Relaxed point defects in Ti2Si (P63/mmc)

Each is one defect in a periodic cell, named by the atoms that it adds and removes. Nearby atoms may have rearranged, and its site needn't be the most stable one. Unless it was free, the lattice is the bulk crystal's, which may come from another functional.

One interstitial O atom (OSi16Ti32), relaxed in r2SCAN with the lattice free:
49
Lattice="4.4083 7.7511 0 -8.8166 0 0 0 0 10.6478" pbc="T T T"
Ti -4.445 0.03 0.003
Ti 0.014 0.03 0.003
Ti 2.193 4.101 0.126
Ti -2.215 1.305 1.333
Si -4.443 2.593 1.326
Si 0.012 2.593 1.326
Ti -4.418 5.175 1.332
Ti -0.013 5.175 1.332
Si -2.215 6.439 1.338
Si 2.193 6.506 1.345
Ti -6.624 1.253 1.379
Ti -2.215 3.877 2.648
Ti -4.422 0.007 2.655
Ti -0.008 0.007 2.655
Ti 2.193 3.911 2.692
Si -6.624 1.294 3.987
Si -2.215 1.303 3.987
Ti -4.412 2.577 3.987
Ti -0.019 2.577 3.987
Si -4.421 5.165 3.987
Si -0.01 5.165 3.987
Ti -2.215 6.456 3.987
Ti 2.193 6.476 3.987
Ti -4.422 0.007 5.32
Ti -0.008 0.007 5.32
Ti -2.215 3.877 5.327
Ti 2.193 3.911 5.283
Ti -6.624 1.253 6.596
Ti -2.215 1.305 6.641
Si -4.443 2.593 6.649
Si 0.012 2.593 6.649
Ti -4.418 5.175 6.643
Ti -0.013 5.175 6.643
Si -2.215 6.439 6.637
Si 2.193 6.506 6.63
Ti 2.193 4.101 7.849
Ti -4.445 0.03 7.972
Ti 0.014 0.03 7.972
Ti -2.215 3.84 7.982
Si -6.624 0.968 9.311
Si -2.215 1.338 9.311
Ti -4.541 2.568 9.311
Ti 0.11 2.568 9.311
O -6.624 2.758 9.311
Si -4.439 5.165 9.311
Si 0.009 5.165 9.311
Ti -2.215 6.306 9.311
Ti 2.193 6.513 9.311
Ti -2.215 3.84 10.641
